Relaxed crystal structures

CaPd5Ge2 (Immm), relaxed in r2SCAN:
{"group": "Immm", "cell": {"a": 3.886, "b": 7.156, "c": 9.955}, "sites": [["Ca", "2a", 0, 0, 0], ["Pd", "2d", 0.5, 0, 0.5], ["Pd", "8l", 0, 0.1961, 0.3529], ["Ge", "4j", 0.5, 0, 0.2545]]}

TiPd5Ge (P4/mmm), relaxed in r2SCAN:
{"group": "P4/mmm", "cell": {"a": 3.957, "c": 6.892}, "sites": [["Ti", "1a", 0, 0, 0], ["Pd", "1c", 0.5, 0.5, 0], ["Pd", "4i", 0, 0.5, 0.2764], ["Ge", "1d", 0.5, 0.5, 0.5]]}

Ca2Pd12Ge7 (P-6), relaxed in r2SCAN:
{"group": "P-6", "cell": {"a": 10.214, "c": 3.843}, "sites": [["Ca", "1a", 0, 0, 0], ["Ca", "1d", "1/3", "2/3", 0.5], ["Pd", "3j", 0.1067, 0.3951, 0], ["Pd", "3j", 0.3942, 0.216, 0], ["Pd", "3k", 0.0486, 0.7714, 0.5], ["Pd", "3k", 0.5324, 0.0997, 0.5], ["Ge", "1e", "2/3", "1/3", 0], ["Ge", "3j", 0.074, 0.6198, 0], ["Ge", "3k", 0.2591, 0.0419, 0.5]]}

CaPd5Ge2 (I4/mmm), relaxed in r2SCAN:
{"group": "I4/mmm", "cell": {"a": 4.24, "c": 14.452}, "sites": [["Ca", "2a", 0, 0, 0], ["Pd", "2b", 0, 0, 0.5], ["Pd", "8g", 0, 0.5, 0.1462], ["Ge", "4e", 0, 0, 0.2555]]}
